Relaxed point defects in CaAu8Al4 (I4/mmm)

Each is one defect in a periodic cell, named by the atoms that it adds and removes. Nearby atoms may have rearranged, and its site needn't be the most stable one. Unless it was free, the lattice is the bulk crystal's, which may come from another functional.

One Au vacancy (Al16Au31Ca4), relaxed in r2SCAN:
51
Lattice="9.0807 0 -5.5793 0 -9.0807 -5.5793 -9.0807 0 -5.5793" pbc="T T T"
Au -0.011 -7.079 -13.937
Al 2.263 -6.786 -12.571
Al -2.282 -6.808 -12.54
Ca -9.066 -9.069 -11.159
Au 2.968 -9 -11.159
Au 6.159 -9.049 -11.159
Au -4.624 -6.598 -11.159
Au 4.55 -6.444 -11.159
Au -0.019 -6.116 -11.159
Au -2.664 -4.54 -11.159
Au 2.444 -4.54 -11.159
Au -0.019 -2.965 -11.159
Al -6.796 -6.772 -9.784
Al -2.282 -6.808 -9.777
Al 6.807 -6.797 -9.757
Al -2.282 -2.273 -9.777
Al 2.263 -6.786 -9.746
Al 2.263 -2.295 -9.746
Au -7.519 -4.54 -8.592
Au 4.541 -7.479 -8.395
Au -0.011 -7.079 -8.38
Ca -4.557 -4.54 -8.392
Au -1.597 -4.54 -8.412
Au -0.011 -2.001 -8.38
Au 4.541 -1.601 -8.395
Au -2.042 0 -8.369
Au 2.031 0 -8.369
Au -4.54 -7.479 -8.342
Ca 4.524 -4.54 -8.346
Au 7.484 -4.54 -8.326
Au -4.54 -1.601 -8.342
Au 1.562 -4.54 -8.146
Al -2.273 -6.797 -6.981
Al 2.285 -6.772 -6.954
Al -6.818 -2.295 -6.992
Al -2.273 -2.284 -6.981
Al 2.285 -2.309 -6.954
Al 6.799 -2.273 -6.961
Au 0.142 -6.084 -5.579
Au -2.353 -4.54 -5.579
Au 0.142 -2.997 -5.579
Au -4.531 -2.636 -5.579
Au 4.457 -2.482 -5.579
Au -6.113 -0.081 -5.579
Au -2.921 -0.031 -5.579
Ca 0.014 -0.012 -5.579
Al -2.273 -2.284 -4.178
Al 2.285 -2.309 -4.204
Au -0.011 -2.001 -2.779
Au -2.042 0 -2.79
Au 2.031 0 -2.79

One interstitial H atom (Al12Au24Ca3H), relaxed in r2SCAN with the lattice free:
40
Lattice="-0.0028 -9.1116 0 9.1116 0.0028 0 -4.5544 4.5544 8.3466" pbc="T T T"
Al 2.305 -6.804 1.373
Al 6.811 -6.818 1.374
Al 2.291 -2.298 1.374
Al 6.823 -2.286 1.377
Au 4.535 -7.496 2.77
Au -0.018 -7.039 2.77
Au 1.613 -4.574 2.77
Au 7.497 -4.574 2.77
Ca 4.559 -4.55 2.77
Au -0.012 -2.128 2.77
Au 4.535 -1.611 2.77
Au 2.073 -0.016 2.77
Au 6.984 -0.009 2.77
H 0.211 0.211 2.77
Al 2.305 -6.804 4.167
Al 6.811 -6.818 4.166
Al 2.291 -2.298 4.166
Al 6.823 -2.286 4.164
Au 2.947 0.011 5.55
Au 0.012 2.947 5.55
Au -2.509 -4.546 5.561
Au 2.534 -4.544 5.569
Au 0.008 -2.929 5.555
Au 4.566 -2.507 5.561
Au -2.928 0.008 5.555
Ca 0.007 0.007 5.574
Au 4.568 2.537 5.569
Al -2.273 -2.273 6.946
Al 2.291 -2.264 6.944
Al -2.264 2.29 6.944
Al 2.284 2.284 6.941
Au -1.61 -4.546 8.337
Au 1.626 -4.547 8.333
Ca 4.561 -4.548 8.313
Au 0.011 -2.02 8.318
Au -4.546 -1.61 8.337
Au -2.02 0.011 8.318
Au 2.048 0.011 8.326
Au -4.546 1.626 8.333
Au 0.011 2.048 8.326
